Relaxed structures from a DFT study of gaseous InCl2(NMe3); name: dichloro(trimethylamine)indium

They can include metastable forms and fragments. An ion may have rearranged or come apart. Learned potentials proposed many of the starting structures.

The neutral form of InCl2(NMe3) (3 C, 2 Cl, 9 H, 1 In and 1 N atoms, doublet), relaxed in ωB97X-D3(BJ):
16
pbc="F F F"
In 0.056 1.962 -1.154
Cl 1.473 1.06 -2.839
Cl -2.263 1.858 -1.672
C -0.441 -1.07 -0.671
N 0.058 0.042 0.159
C 1.439 -0.22 0.595
C -0.83 0.265 1.311
H -0.456 -2.007 -0.086
H 0.213 -1.192 -1.544
H -1.456 -0.835 -1.017
H 2.082 -0.334 -0.289
H 1.488 -1.138 1.207
H 1.804 0.628 1.193
H -1.839 0.504 0.949
H -0.456 1.11 1.907
H -0.872 -0.634 1.951

The cation of InCl2(NMe3) (3 C, 2 Cl, 9 H, 1 In and 1 N atoms, charge +1, singlet), relaxed in ωB97X-D3(BJ):
16
pbc="F F F"
In -0.342 1.065 -1.784
Cl 1.201 0.385 -3.275
Cl -2.103 2.449 -1.595
C -0.256 -1.462 -0.205
N 0.003 -0.023 0.078
C 1.426 0.168 0.474
C -0.906 0.468 1.148
H -0.062 -2.059 0.7
H 0.406 -1.805 -1.012
H -1.307 -1.598 -0.5
H 2.084 -0.175 -0.336
H 1.637 -0.414 1.385
H 1.614 1.231 0.68
H -1.951 0.339 0.836
H -0.718 1.534 1.335
H -0.726 -0.102 2.073

The anion of InCl2(NMe3) (3 C, 2 Cl, 9 H, 1 In and 1 N atoms, charge -1, singlet), relaxed in ωB97X-D3(BJ):
16
pbc="F F F"
In -0.157 2.32 -1.284
Cl -2.635 1.542 -1.412
Cl -0.057 3.147 1.178
C -0.056 -1.102 -1.127
N 0.148 -0.127 -0.069
C 1.512 -0.129 0.431
C -0.821 -0.289 1.007
H 0.101 -2.145 -0.771
H 0.647 -0.905 -1.953
H -1.08 -1 -1.516
H 2.212 0.066 -0.398
H 1.784 -1.101 0.901
H 1.624 0.677 1.171
H -1.835 -0.196 0.594
H -0.681 0.518 1.74
H -0.707 -1.276 1.509
